Relaxed crystal structures

Lu17Al6ZrO36 (P1), relaxed in r2SCAN:
{"group": "P1", "cell": {"a": 9.067, "b": 9.069, "c": 10.385, "alpha": 90.23, "beta": 89.86, "gamma": 119.96}, "sites": [["Zr", "1a", 0.7079, 0.6074, 0.5411], ["Lu", "1a", 0.2912, 0.3975, 0.4632], ["Lu", "1a", 0.3986, 0.1071, 0.5372], ["Lu", "1a", 0.6019, 0.894, 0.4661], ["Lu", "1a", 0.8932, 0.2929, 0.5367], ["Lu", "1a", 0.1069, 0.7085, 0.4637], ["Lu", "1a", 0.3742, 0.9325, 0.8708], ["Lu", "1a", 0.9559, 0.7311, 0.7959], ["Lu", "1a", 0.0645, 0.4389, 0.8692], ["Lu", "1a", 0.2674, 0.2242, 0.7981], ["Lu", "1a", 0.5615, 0.6237, 0.8652], ["Lu", "1a", 0.7738, 0.0374, 0.7958], ["Lu", "1a", 0.0427, 0.2694, 0.203], ["Lu", "1a", 0.6256, 0.0667, 0.1323], ["Lu", "1a", 0.7303, 0.7731, 0.203], ["Lu", "1a", 0.9349, 0.5602, 0.1299], ["Lu", "1a", 0.2267, 0.9591, 0.2038], ["Lu", "1a", 0.4414, 0.3761, 0.1287], ["Al", "1a", -0.0001, -0.0008, 0.0014], ["Al", "1a", 0.0019, 0.0017, 0.5016], ["Al", "1a", 0.6672, 0.337, 0.3356], ["Al", "1a", 0.6664, 0.3278, 0.8331], ["Al", "1a", 0.3315, 0.666, 0.6667], ["Al", "1a", 0.334, 0.6673, 0.1664], ["O", "1a", 0.3604, 0.8483, 0.5554], ["O", "1a", 0.6397, 0.1533, 0.4454], ["O", "1a", 0.1513, 0.512, 0.5553], ["O", "1a", 0.847, 0.4922, 0.4491], ["O", "1a", 0.4856, 0.6378, 0.5528], ["O", "1a", 0.5148, 0.3651, 0.4497], ["O", "1a", 0.0276, 0.1961, 0.4017], ["O", "1a", 0.9765, 0.8037, 0.5966], ["O", "1a", 0.7977, 0.8214, 0.4071], ["O", "1a", 0.1978, 0.1699, 0.5982], ["O", "1a", 0.1693, 0.973, 0.403], ["O", "1a", 0.8344, 0.0331, 0.5956], ["O", "1a", 0.0265, 0.1799, 0.8895], ["O", "1a", 0.3059, 0.4834, 0.7765], ["O", "1a", 0.8176, 0.8432, 0.8928], ["O", "1a", 0.513, 0.8199, 0.777], ["O", "1a", 0.1531, 0.9704, 0.8894], ["O", "1a", 0.1769, 0.6923, 0.7777], ["O", "1a", 0.6938, 0.5176, 0.7302], ["O", "1a", 0.6394, 0.1338, 0.9316], ["O", "1a", 0.4668, 0.158, 0.7371], ["O", "1a", 0.8632, 0.5026, 0.9301], ["O", "1a", 0.8365, 0.3014, 0.737], ["O", "1a", 0.4981, 0.3611, 0.9288], ["O", "1a", 0.6937, 0.5156, 0.2226], ["O", "1a", 0.973, 0.8189, 0.1136], ["O", "1a", 0.4851, 0.1812, 0.2245], ["O", "1a", 0.183, 0.1552, 0.1107], ["O", "1a", 0.8226, 0.3089, 0.2248], ["O", "1a", 0.8461, 0.0281, 0.1136], ["O", "1a", 0.3623, 0.8652, 0.071], ["O", "1a", 0.3073, 0.4701, 0.2635], ["O", "1a", 0.1361, 0.4971, 0.0689], ["O", "1a", 0.532, 0.8377, 0.2655], ["O", "1a", 0.5042, 0.64, 0.0675], ["O", "1a", 0.1634, 0.6945, 0.2636]]}

Lu17PtAl6O36 (P1), relaxed in r2SCAN:
{"group": "P1", "cell": {"a": 9.064, "b": 9.06, "c": 10.393, "alpha": 90.09, "beta": 90.25, "gamma": 120.16}, "sites": [["Pt", "1a", 0.7289, 0.6176, 0.5423], ["Lu", "1a", 0.301, 0.4071, 0.4655], ["Lu", "1a", 0.4063, 0.1134, 0.5365], ["Lu", "1a", 0.6025, 0.8883, 0.4667], ["Lu", "1a", 0.895, 0.293, 0.5358], ["Lu", "1a", 0.106, 0.7105, 0.4629], ["Lu", "1a", 0.3731, 0.9337, 0.8718], ["Lu", "1a", 0.9529, 0.7274, 0.7983], ["Lu", "1a", 0.0635, 0.4386, 0.8703], ["Lu", "1a", 0.2661, 0.2244, 0.7966], ["Lu", "1a", 0.5571, 0.6228, 0.8654], ["Lu", "1a", 0.772, 0.0397, 0.796], ["Lu", "1a", 0.0431, 0.2686, 0.2034], ["Lu", "1a", 0.6256, 0.066, 0.133], ["Lu", "1a", 0.7302, 0.7699, 0.2014], ["Lu", "1a", 0.9358, 0.5596, 0.1305], ["Lu", "1a", 0.2266, 0.9595, 0.205], ["Lu", "1a", 0.4406, 0.3753, 0.1275], ["Al", "1a", -0.0012, -0.0013, 0.0002], ["Al", "1a", 0.0036, 0.0066, 0.4997], ["Al", "1a", 0.671, 0.3411, 0.3346], ["Al", "1a", 0.6649, 0.3272, 0.8313], ["Al", "1a", 0.3301, 0.6688, 0.668], ["Al", "1a", 0.3346, 0.6675, 0.1672], ["O", "1a", 0.3606, 0.853, 0.5568], ["O", "1a", 0.6407, 0.1527, 0.4445], ["O", "1a", 0.1524, 0.5148, 0.555], ["O", "1a", 0.8609, 0.4876, 0.4344], ["O", "1a", 0.4825, 0.6443, 0.5606], ["O", "1a", 0.5294, 0.3812, 0.4526], ["O", "1a", 0.0285, 0.1967, 0.402], ["O", "1a", 0.9654, 0.8094, 0.6003], ["O", "1a", 0.8036, 0.8165, 0.402], ["O", "1a", 0.2016, 0.1739, 0.5963], ["O", "1a", 0.1708, 0.9748, 0.4051], ["O", "1a", 0.832, 0.0291, 0.5955], ["O", "1a", 0.0254, 0.1798, 0.889], ["O", "1a", 0.3013, 0.483, 0.779], ["O", "1a", 0.8155, 0.8424, 0.8882], ["O", "1a", 0.5118, 0.8211, 0.7807], ["O", "1a", 0.1514, 0.9705, 0.8881], ["O", "1a", 0.1745, 0.6931, 0.7774], ["O", "1a", 0.6898, 0.5203, 0.7289], ["O", "1a", 0.6395, 0.135, 0.932], ["O", "1a", 0.4664, 0.1582, 0.7374], ["O", "1a", 0.8613, 0.5022, 0.9295], ["O", "1a", 0.8355, 0.3027, 0.7358], ["O", "1a", 0.4978, 0.3612, 0.9274], ["O", "1a", 0.694, 0.5133, 0.2165], ["O", "1a", 0.9731, 0.8179, 0.1109], ["O", "1a", 0.4839, 0.1814, 0.2276], ["O", "1a", 0.182, 0.1543, 0.1102], ["O", "1a", 0.8222, 0.306, 0.2206], ["O", "1a", 0.8451, 0.0259, 0.1119], ["O", "1a", 0.3606, 0.8658, 0.0717], ["O", "1a", 0.3091, 0.4702, 0.2641], ["O", "1a", 0.1361, 0.4972, 0.0697], ["O", "1a", 0.5339, 0.8363, 0.265], ["O", "1a", 0.5017, 0.6384, 0.0663], ["O", "1a", 0.1669, 0.6967, 0.2652]]}

Lu17Al6HfO36 (P1), relaxed in r2SCAN:
{"group": "P1", "cell": {"a": 9.059, "b": 9.058, "c": 10.39, "alpha": 90.32, "beta": 89.79, "gamma": 119.95}, "sites": [["Hf", "1a", 0.7085, 0.612, 0.546], ["Lu", "1a", 0.2913, 0.3975, 0.4628], ["Lu", "1a", 0.3996, 0.1083, 0.5379], ["Lu", "1a", 0.6015, 0.8951, 0.4652], ["Lu", "1a", 0.8927, 0.2938, 0.5373], ["Lu", "1a", 0.1072, 0.7085, 0.4631], ["Lu", "1a", 0.3728, 0.9314, 0.8718], ["Lu", "1a", 0.9531, 0.7309, 0.7964], ["Lu", "1a", 0.0633, 0.4381, 0.869], ["Lu", "1a", 0.2663, 0.2232, 0.7985], ["Lu", "1a", 0.5621, 0.623, 0.8623], ["Lu", "1a", 0.7731, 0.0332, 0.7949], ["Lu", "1a", 0.0432, 0.271, 0.2033], ["Lu", "1a", 0.6261, 0.0686, 0.1328], ["Lu", "1a", 0.7295, 0.7733, 0.2028], ["Lu", "1a", 0.9349, 0.5613, 0.1295], ["Lu", "1a", 0.2271, 0.9602, 0.2048], ["Lu", "1a", 0.4418, 0.3773, 0.1275], ["Al", "1a", -0.0004, -0.0005, 0.0029], ["Al", "1a", 0.0016, 0.0023, 0.5009], ["Al", "1a", 0.6678, 0.3403, 0.3368], ["Al", "1a", 0.6656, 0.3251, 0.8327], ["Al", "1a", 0.3307, 0.666, 0.6671], ["Al", "1a", 0.3342, 0.668, 0.1658], ["O", "1a", 0.3609, 0.8483, 0.5548], ["O", "1a", 0.6399, 0.1549, 0.4457], ["O", "1a", 0.1521, 0.5124, 0.5541], ["O", "1a", 0.8446, 0.4953, 0.4523], ["O", "1a", 0.4881, 0.6376, 0.553], ["O", "1a", 0.5191, 0.3711, 0.4541], ["O", "1a", 0.0278, 0.1962, 0.4015], ["O", "1a", 0.9726, 0.8, 0.5947], ["O", "1a", 0.7954, 0.8186, 0.4085], ["O", "1a", 0.1971, 0.1693, 0.5983], ["O", "1a", 0.1697, 0.9735, 0.404], ["O", "1a", 0.8344, 0.0341, 0.5939], ["O", "1a", 0.0255, 0.1788, 0.8898], ["O", "1a", 0.3045, 0.4825, 0.7754], ["O", "1a", 0.8164, 0.842, 0.8989], ["O", "1a", 0.51, 0.8191, 0.7777], ["O", "1a", 0.1512, 0.9693, 0.8895], ["O", "1a", 0.1746, 0.6914, 0.7767], ["O", "1a", 0.6922, 0.5108, 0.7277], ["O", "1a", 0.6392, 0.1327, 0.9318], ["O", "1a", 0.4648, 0.155, 0.7376], ["O", "1a", 0.8622, 0.5026, 0.9297], ["O", "1a", 0.8361, 0.2988, 0.7373], ["O", "1a", 0.4977, 0.3603, 0.9279], ["O", "1a", 0.6935, 0.5163, 0.2222], ["O", "1a", 0.9737, 0.8201, 0.1159], ["O", "1a", 0.4852, 0.1833, 0.2265], ["O", "1a", 0.1835, 0.1561, 0.1108], ["O", "1a", 0.8235, 0.3113, 0.2265], ["O", "1a", 0.8466, 0.0299, 0.1159], ["O", "1a", 0.3621, 0.8665, 0.0722], ["O", "1a", 0.3082, 0.471, 0.2637], ["O", "1a", 0.136, 0.4976, 0.0685], ["O", "1a", 0.5322, 0.8392, 0.2654], ["O", "1a", 0.5037, 0.6406, 0.0669], ["O", "1a", 0.1631, 0.6944, 0.2637]]}

Lu17Al6WO36 (P1), relaxed in PBE0:
{"group": "P1", "cell": {"a": 9.054, "b": 9.06, "c": 10.437, "alpha": 90.16, "beta": 90.18, "gamma": 120.01}, "sites": [["W", "1a", 0.7133, 0.609, 0.5361], ["Lu", "1a", 0.2971, 0.4026, 0.4642], ["Lu", "1a", 0.4044, 0.111, 0.5371], ["Lu", "1a", 0.6049, 0.8909, 0.4654], ["Lu", "1a", 0.8945, 0.2944, 0.5368], ["Lu", "1a", 0.1074, 0.7116, 0.4635], ["Lu", "1a", 0.3729, 0.9326, 0.8716], ["Lu", "1a", 0.9522, 0.7277, 0.7934], ["Lu", "1a", 0.0643, 0.4397, 0.8697], ["Lu", "1a", 0.2659, 0.2234, 0.7965], ["Lu", "1a", 0.5581, 0.6218, 0.8661], ["Lu", "1a", 0.7726, 0.0402, 0.7962], ["Lu", "1a", 0.043, 0.2685, 0.2036], ["Lu", "1a", 0.6252, 0.0667, 0.1325], ["Lu", "1a", 0.7307, 0.7718, 0.2025], ["Lu", "1a", 0.9346, 0.5596, 0.1287], ["Lu", "1a", 0.2259, 0.9587, 0.2046], ["Lu", "1a", 0.4406, 0.3752, 0.1282], ["Al", "1a", -0.0012, -0.0019, -0.0003], ["Al", "1a", 0.002, 0.0035, 0.4998], ["Al", "1a", 0.6687, 0.3392, 0.335], ["Al", "1a", 0.6645, 0.3294, 0.8312], ["Al", "1a", 0.3332, 0.6679, 0.6674], ["Al", "1a", 0.3339, 0.667, 0.1669], ["O", "1a", 0.3634, 0.8497, 0.5555], ["O", "1a", 0.6423, 0.1542, 0.4446], ["O", "1a", 0.1556, 0.5155, 0.5535], ["O", "1a", 0.8487, 0.4957, 0.4494], ["O", "1a", 0.4952, 0.6418, 0.561], ["O", "1a", 0.52, 0.3702, 0.449], ["O", "1a", 0.0298, 0.1982, 0.4027], ["O", "1a", 0.9637, 0.8032, 0.5954], ["O", "1a", 0.8042, 0.8245, 0.4013], ["O", "1a", 0.2005, 0.1716, 0.5964], ["O", "1a", 0.1722, 0.9741, 0.4048], ["O", "1a", 0.8334, 0.0322, 0.5959], ["O", "1a", 0.0259, 0.1802, 0.8892], ["O", "1a", 0.3029, 0.4831, 0.7769], ["O", "1a", 0.8161, 0.8427, 0.8879], ["O", "1a", 0.5126, 0.82, 0.7793], ["O", "1a", 0.1509, 0.9694, 0.8876], ["O", "1a", 0.1757, 0.6929, 0.7756], ["O", "1a", 0.6872, 0.5188, 0.7289], ["O", "1a", 0.6391, 0.1351, 0.9317], ["O", "1a", 0.4663, 0.1574, 0.7377], ["O", "1a", 0.862, 0.5032, 0.9284], ["O", "1a", 0.8362, 0.3034, 0.7363], ["O", "1a", 0.496, 0.3598, 0.9286], ["O", "1a", 0.6943, 0.5138, 0.2193], ["O", "1a", 0.9725, 0.8181, 0.1109], ["O", "1a", 0.4847, 0.1808, 0.2255], ["O", "1a", 0.1818, 0.1537, 0.1103], ["O", "1a", 0.8236, 0.3089, 0.2258], ["O", "1a", 0.8452, 0.0269, 0.1115], ["O", "1a", 0.3607, 0.8651, 0.0716], ["O", "1a", 0.3079, 0.4701, 0.2638], ["O", "1a", 0.1353, 0.4966, 0.0695], ["O", "1a", 0.5321, 0.8367, 0.2646], ["O", "1a", 0.5017, 0.638, 0.0673], ["O", "1a", 0.1631, 0.6945, 0.2645]]}

Lu17PdAl6O36 (P1), relaxed in r2SCAN:
{"group": "P1", "cell": {"a": 9.006, "b": 9.052, "c": 10.454, "alpha": 90.25, "beta": 90.16, "gamma": 119.97}, "sites": [["Pd", "1a", 0.7085, 0.5868, 0.5304], ["Lu", "1a", 0.299, 0.4047, 0.4647], ["Lu", "1a", 0.4063, 0.1082, 0.5387], ["Lu", "1a", 0.6099, 0.8904, 0.4624], ["Lu", "1a", 0.8959, 0.2928, 0.5393], ["Lu", "1a", 0.1073, 0.7122, 0.4637], ["Lu", "1a", 0.3714, 0.9323, 0.8722], ["Lu", "1a", 0.9496, 0.7265, 0.7909], ["Lu", "1a", 0.0654, 0.4405, 0.8707], ["Lu", "1a", 0.2668, 0.2243, 0.7951], ["Lu", "1a", 0.5572, 0.6221, 0.8677], ["Lu", "1a", 0.7725, 0.0404, 0.7963], ["Lu", "1a", 0.0431, 0.2679, 0.2049], ["Lu", "1a", 0.6245, 0.0651, 0.1313], ["Lu", "1a", 0.7332, 0.7746, 0.2002], ["Lu", "1a", 0.935, 0.5603, 0.1283], ["Lu", "1a", 0.2253, 0.9584, 0.2058], ["Lu", "1a", 0.4408, 0.3759, 0.1285], ["Al", "1a", 0, -0.0009, -0.0018], ["Al", "1a", 0.0004, 0.0039, 0.4961], ["Al", "1a", 0.6691, 0.3354, 0.3322], ["Al", "1a", 0.6646, 0.3289, 0.8337], ["Al", "1a", 0.3349, 0.6691, 0.6677], ["Al", "1a", 0.3337, 0.6665, 0.1674], ["O", "1a", 0.3645, 0.8486, 0.5555], ["O", "1a", 0.6441, 0.1534, 0.444], ["O", "1a", 0.1572, 0.5172, 0.5533], ["O", "1a", 0.8478, 0.4914, 0.4483], ["O", "1a", 0.5022, 0.6437, 0.5584], ["O", "1a", 0.5208, 0.3677, 0.4467], ["O", "1a", 0.0346, 0.2065, 0.4045], ["O", "1a", 0.951, 0.7947, 0.5908], ["O", "1a", 0.8199, 0.8565, 0.3877], ["O", "1a", 0.2009, 0.17, 0.596], ["O", "1a", 0.1763, 0.9747, 0.4066], ["O", "1a", 0.8339, 0.0327, 0.5973], ["O", "1a", 0.0274, 0.1816, 0.8885], ["O", "1a", 0.3033, 0.4836, 0.7753], ["O", "1a", 0.816, 0.8433, 0.8871], ["O", "1a", 0.5123, 0.82, 0.7801], ["O", "1a", 0.1504, 0.9701, 0.8849], ["O", "1a", 0.1748, 0.6931, 0.7748], ["O", "1a", 0.6865, 0.5196, 0.7385], ["O", "1a", 0.6389, 0.1351, 0.9324], ["O", "1a", 0.4677, 0.1569, 0.7378], ["O", "1a", 0.8632, 0.5038, 0.9297], ["O", "1a", 0.8375, 0.3046, 0.7373], ["O", "1a", 0.4938, 0.3576, 0.9304], ["O", "1a", 0.6954, 0.5151, 0.2209], ["O", "1a", 0.974, 0.8184, 0.1086], ["O", "1a", 0.4847, 0.1807, 0.2255], ["O", "1a", 0.1821, 0.1533, 0.1112], ["O", "1a", 0.8235, 0.3084, 0.2248], ["O", "1a", 0.8453, 0.0284, 0.1085], ["O", "1a", 0.3578, 0.8646, 0.0712], ["O", "1a", 0.3094, 0.4705, 0.2649], ["O", "1a", 0.1356, 0.4953, 0.0705], ["O", "1a", 0.5295, 0.8359, 0.263], ["O", "1a", 0.5003, 0.6375, 0.0669], ["O", "1a", 0.1608, 0.6932, 0.2656]]}

Lu17Al6MoO36 (P1), relaxed in PBE0:
{"group": "P1", "cell": {"a": 9.053, "b": 9.063, "c": 10.44, "alpha": 90.15, "beta": 90.14, "gamma": 120.05}, "sites": [["Mo", "1a", 0.7129, 0.6055, 0.536], ["Lu", "1a", 0.2969, 0.4026, 0.4645], ["Lu", "1a", 0.4038, 0.1107, 0.537], ["Lu", "1a", 0.6043, 0.8909, 0.4646], ["Lu", "1a", 0.8944, 0.2937, 0.5368], ["Lu", "1a", 0.1069, 0.7112, 0.4639], ["Lu", "1a", 0.3733, 0.9331, 0.8714], ["Lu", "1a", 0.9532, 0.7284, 0.7939], ["Lu", "1a", 0.0647, 0.4401, 0.8698], ["Lu", "1a", 0.2663, 0.2239, 0.7963], ["Lu", "1a", 0.5582, 0.6222, 0.8665], ["Lu", "1a", 0.7729, 0.0406, 0.7963], ["Lu", "1a", 0.043, 0.2685, 0.2038], ["Lu", "1a", 0.6251, 0.0667, 0.1321], ["Lu", "1a", 0.7309, 0.7723, 0.2022], ["Lu", "1a", 0.9346, 0.5596, 0.1289], ["Lu", "1a", 0.2257, 0.9585, 0.2047], ["Lu", "1a", 0.4408, 0.3753, 0.1284], ["Al", "1a", -0.0008, -0.0013, -0.0004], ["Al", "1a", 0.0005, 0.0019, 0.4997], ["Al", "1a", 0.6685, 0.3385, 0.3349], ["Al", "1a", 0.6651, 0.3301, 0.8312], ["Al", "1a", 0.3339, 0.6681, 0.6673], ["Al", "1a", 0.3337, 0.667, 0.1669], ["O", "1a", 0.3631, 0.8497, 0.5555], ["O", "1a", 0.6419, 0.1539, 0.4444], ["O", "1a", 0.1554, 0.5154, 0.5537], ["O", "1a", 0.8484, 0.4943, 0.4495], ["O", "1a", 0.4962, 0.6427, 0.5609], ["O", "1a", 0.5191, 0.3694, 0.4479], ["O", "1a", 0.0295, 0.1979, 0.4029], ["O", "1a", 0.9626, 0.8025, 0.5961], ["O", "1a", 0.8027, 0.8242, 0.4009], ["O", "1a", 0.1999, 0.1713, 0.5965], ["O", "1a", 0.1714, 0.9734, 0.4049], ["O", "1a", 0.8321, 0.0309, 0.5959], ["O", "1a", 0.0264, 0.1806, 0.8891], ["O", "1a", 0.3034, 0.4834, 0.7768], ["O", "1a", 0.8164, 0.8431, 0.8879], ["O", "1a", 0.513, 0.8203, 0.7795], ["O", "1a", 0.1516, 0.9702, 0.8877], ["O", "1a", 0.1763, 0.6932, 0.7757], ["O", "1a", 0.6891, 0.5209, 0.7291], ["O", "1a", 0.6392, 0.1355, 0.9315], ["O", "1a", 0.467, 0.1584, 0.7373], ["O", "1a", 0.8623, 0.5032, 0.9285], ["O", "1a", 0.8367, 0.3037, 0.7362], ["O", "1a", 0.4964, 0.3603, 0.9286], ["O", "1a", 0.6945, 0.5142, 0.2198], ["O", "1a", 0.9726, 0.8182, 0.1107], ["O", "1a", 0.4847, 0.1806, 0.2251], ["O", "1a", 0.1819, 0.1539, 0.1106], ["O", "1a", 0.8234, 0.3088, 0.2255], ["O", "1a", 0.8453, 0.0273, 0.1112], ["O", "1a", 0.3603, 0.865, 0.0714], ["O", "1a", 0.3078, 0.4702, 0.264], ["O", "1a", 0.1354, 0.4966, 0.0696], ["O", "1a", 0.5316, 0.8367, 0.264], ["O", "1a", 0.5018, 0.638, 0.0674], ["O", "1a", 0.1627, 0.6943, 0.2648]]}
